Relaxed structures: Fm-3m BaSe(100) on Cmcm Ca3VN3(100)

5 cells of BaSe(100) on 2 of Ca3VN3(100), with [031] along [001]; the film is strained by −1.3% and −3.4% in the plane and +1.0% along its normal. The learned potential PET-MAD placed the film on the substrate, for up to three pairs of terminations. DFT then relaxed up to 6 Å on each side of the interface, with the rest of the substrate held and the rest of the film rigid, and the same atoms of each slab alone.

The interface (30 Ba, 72 Ca, 72 N, 30 Se and 24 V atoms), relaxed in r2SCAN+rVV10:
228
Lattice="10.0928 0 0 0 10.3174 0 0 0 57.6" pbc="T T F"
Ca 3.779 1.052 6.879
Ca 8.826 1.052 6.879
Ca 1.253 9.262 6.882
Ca 6.3 9.262 6.882
N 1.248 1.168 7.165
N 6.294 1.168 7.165
N 3.774 9.152 7.171
N 8.82 9.152 7.171
V 1.262 2.07 8.697
V 6.308 2.07 8.697
V 3.784 8.243 8.698
V 8.83 8.243 8.698
N 1.251 3.869 8.788
N 6.298 3.869 8.788
Ca 3.778 4.103 8.795
Ca 8.825 4.103 8.795
Ca 1.256 6.209 8.786
Ca 6.302 6.209 8.786
N 3.774 6.444 8.782
N 8.821 6.444 8.782
N 1.257 1.303 10.341
N 6.304 1.303 10.341
N 3.781 9.006 10.344
N 8.828 9.006 10.344
Ca 3.783 1.162 10.503
Ca 8.83 1.162 10.503
Ca 1.259 9.144 10.504
Ca 6.305 9.144 10.504
Ca 1.256 3.953 11.15
Ca 6.302 3.953 11.15
Ca 3.779 6.368 11.149
Ca 8.825 6.368 11.149
N 3.777 3.891 11.296
N 8.823 3.891 11.296
N 1.251 6.432 11.294
N 6.297 6.432 11.294
Ca 1.262 1.119 12.92
Ca 6.308 1.119 12.92
N 3.785 1.311 12.92
N 8.831 1.311 12.92
V 3.785 3.124 12.92
V 8.831 3.124 12.92
V 1.262 7.194 12.92
V 6.308 7.194 12.92
N 1.262 9.007 12.92
N 6.308 9.007 12.92
Ca 3.785 9.199 12.92
Ca 8.831 9.199 12.92
N 3.785 3.875 14.564
N 8.831 3.875 14.564
N 1.262 6.442 14.564
N 6.308 6.442 14.564
Ca 1.262 3.966 14.736
Ca 6.308 3.966 14.736
Ca 3.785 6.351 14.736
Ca 8.831 6.351 14.736
Ca 3.785 1.192 15.353
Ca 8.831 1.192 15.353
Ca 1.262 9.125 15.353
Ca 6.308 9.125 15.353
N 1.262 1.284 15.525
N 6.308 1.284 15.525
N 3.785 9.034 15.525
N 8.831 9.034 15.525
V 1.262 2.035 17.168
V 6.308 2.035 17.168
N 1.262 3.848 17.168
N 6.308 3.848 17.168
Ca 3.785 4.04 17.168
Ca 8.831 4.04 17.168
Ca 1.262 6.277 17.168
Ca 6.308 6.277 17.168
N 3.785 6.47 17.168
N 8.831 6.47 17.168
V 3.785 8.282 17.168
V 8.831 8.282 17.168
N 1.262 1.284 18.811
N 6.308 1.284 18.811
N 3.785 9.034 18.811
N 8.831 9.034 18.811
Ca 3.785 1.192 18.984
Ca 8.831 1.192 18.984
Ca 1.262 9.125 18.984
Ca 6.308 9.125 18.984
Ca 1.262 3.966 19.6
Ca 6.308 3.966 19.6
Ca 3.785 6.351 19.6
Ca 8.831 6.351 19.6
N 3.785 3.875 19.773
N 8.831 3.875 19.773
N 1.262 6.442 19.773
N 6.308 6.442 19.773
Ca 1.262 1.119 21.416
Ca 6.308 1.119 21.416
N 3.785 1.311 21.416
N 8.831 1.311 21.416
V 3.785 3.124 21.416
V 8.831 3.124 21.416
V 1.262 7.194 21.416
V 6.308 7.194 21.416
N 1.262 9.007 21.416
N 6.308 9.007 21.416
Ca 3.785 9.199 21.416
Ca 8.831 9.199 21.416
N 3.785 3.875 23.059
N 8.831 3.875 23.059
N 1.262 6.442 23.059
N 6.308 6.442 23.059
Ca 1.262 3.966 23.231
Ca 6.308 3.966 23.231
Ca 3.785 6.351 23.231
Ca 8.831 6.351 23.231
Ca 3.785 1.192 23.848
Ca 8.831 1.192 23.848
Ca 1.262 9.125 23.848
Ca 6.308 9.125 23.848
N 1.262 1.284 24.02
N 6.308 1.284 24.02
N 3.785 9.034 24.02
N 8.831 9.034 24.02
V 1.262 2.035 25.664
V 6.308 2.035 25.664
N 1.262 3.848 25.664
N 6.308 3.848 25.664
Ca 3.785 4.04 25.664
Ca 8.831 4.04 25.664
Ca 1.262 6.277 25.664
Ca 6.308 6.277 25.664
N 3.785 6.47 25.664
N 8.831 6.47 25.664
V 3.785 8.282 25.664
V 8.831 8.282 25.664
N 1.277 1.264 27.295
N 6.311 1.297 27.296
N 3.777 9.029 27.295
N 8.821 9.058 27.29
Ca 8.809 1.229 27.448
Ca 1.285 9.09 27.45
Ca 3.822 1.157 27.496
Ca 6.273 9.176 27.472
Ca 6.302 3.919 28.085
Ca 1.276 3.985 28.088
Ca 8.815 6.328 28.088
Ca 3.795 6.382 28.09
N 3.781 3.833 28.271
N 8.833 3.842 28.272
N 1.258 6.474 28.264
N 6.312 6.461 28.283
Ca 1.249 1.051 29.735
Ca 8.837 9.261 29.726
N 3.793 1.25 29.942
N 8.88 1.301 29.857
V 3.796 3.041 29.898
V 8.822 3.1 29.915
V 1.265 7.21 29.911
V 6.299 7.294 29.89
N 1.21 9.014 29.867
N 6.298 9.079 29.869
Ca 3.73 9.262 30.123
Ca 6.386 1.044 30.158
N 1.361 6.269 31.444
N 3.681 3.87 31.452
N 8.696 4.026 31.461
N 6.392 6.505 31.472
Ca 1.183 3.997 31.59
Ca 6.273 4.255 31.605
Ca 3.788 6.144 31.639
Ca 8.917 6.297 31.605
Ba 3.998 2.013 33.493
Se 3.111 9.087 33.538
Se 7.054 0.973 33.566
Ba 6.153 8.117 33.674
Ba 0.046 10.184 33.91
Se 1.087 2.938 34.276
Ba 8.19 3.878 34.309
Se 5.087 5.048 34.29
Se 9.083 7.131 34.337
Ba 1.971 6.174 34.364
Ba 7.071 0.878 37.322
Ba 3.097 9.209 37.34
Se 0.039 10.196 37.262
Se 4.101 1.928 37.394
Se 6.066 8.148 37.387
Ba 1.104 2.949 37.497
Se 8.141 3.965 37.522
Ba 5.091 5.031 37.465
Se 2.038 6.11 37.533
Ba 9.066 7.12 37.52
Se 7.105 0.91 40.763
Ba 4.077 1.942 40.763
Se 1.05 2.974 40.763
Ba 8.114 4.005 40.763
Se 5.087 5.037 40.763
Ba 2.059 6.069 40.763
Se 9.124 7.1 40.763
Ba 6.096 8.132 40.763
Se 3.068 9.164 40.763
Ba 0.04 10.196 40.763
Ba 7.105 0.91 44.101
Se 4.077 1.942 44.101
Ba 1.05 2.974 44.101
Se 8.114 4.005 44.101
Ba 5.087 5.037 44.101
Se 2.059 6.069 44.101
Ba 9.124 7.1 44.101
Se 6.096 8.132 44.101
Ba 3.068 9.164 44.101
Se 0.04 10.196 44.101
Se 7.109 0.911 47.439
Ba 4.08 1.943 47.441
Se 1.054 2.975 47.439
Ba 8.117 4.007 47.441
Se 5.091 5.038 47.439
Ba 2.062 6.07 47.441
Se 9.128 7.102 47.439
Ba 6.099 8.134 47.441
Se 3.072 9.165 47.439
Ba 0.043 10.197 47.441
Ba 7.109 0.907 50.705
Se 4.083 1.94 50.725
Ba 1.054 2.971 50.705
Se 8.121 4.004 50.725
Ba 5.091 5.034 50.705
Se 2.065 6.067 50.725
Ba 9.128 7.098 50.705
Se 6.102 8.131 50.725
Ba 3.072 9.161 50.705
Se 0.046 10.194 50.725

The strained slab of Fm-3m BaSe(100) alone (30 Ba and 30 Se atoms), relaxed in r2SCAN+rVV10:
60
Lattice="10.0928 0 0 0 10.3174 0 0 0 30.24" pbc="T T F"
Se 7.111 0.897 6.823
Ba 4.083 1.928 6.849
Se 1.057 2.96 6.829
Ba 8.121 3.988 6.848
Se 5.095 5.026 6.83
Se 9.132 7.087 6.83
Ba 6.1 8.115 6.842
Se 3.076 9.15 6.829
Ba 0.049 10.181 6.849
Ba 2.064 6.055 6.853
Ba 7.109 0.899 10.106
Se 4.082 1.933 10.117
Ba 1.055 2.962 10.115
Se 8.119 3.993 10.117
Ba 5.094 5.028 10.114
Se 2.063 6.059 10.121
Ba 9.127 7.089 10.114
Se 6.1 8.123 10.117
Ba 3.074 9.153 10.114
Se 0.044 10.184 10.117
Se 7.109 0.901 13.456
Ba 4.081 1.933 13.456
Se 1.053 2.964 13.456
Ba 8.118 3.996 13.456
Se 5.09 5.028 13.456
Ba 2.062 6.059 13.456
Se 9.127 7.091 13.456
Ba 6.099 8.123 13.456
Se 3.071 9.155 13.456
Ba 0.044 10.186 13.456
Ba 7.109 0.901 16.793
Se 4.081 1.933 16.793
Ba 1.053 2.964 16.793
Se 8.118 3.996 16.793
Ba 5.09 5.028 16.793
Se 2.062 6.059 16.793
Ba 9.127 7.091 16.793
Se 6.099 8.123 16.793
Ba 3.071 9.155 16.793
Se 0.044 10.186 16.793
Se 7.113 0.902 20.131
Ba 4.084 1.934 20.133
Se 1.057 2.965 20.131
Ba 8.121 3.998 20.133
Se 5.094 5.029 20.131
Ba 2.065 6.061 20.133
Se 9.131 7.092 20.131
Ba 6.102 8.124 20.133
Se 3.076 9.156 20.131
Ba 0.047 10.188 20.133
Ba 7.113 0.898 23.397
Se 4.087 1.931 23.417
Ba 1.057 2.962 23.397
Se 8.124 3.994 23.417
Ba 5.094 5.025 23.397
Se 2.068 6.058 23.417
Ba 9.132 7.089 23.397
Se 6.105 8.121 23.417
Ba 3.076 9.152 23.397
Se 0.05 10.185 23.417
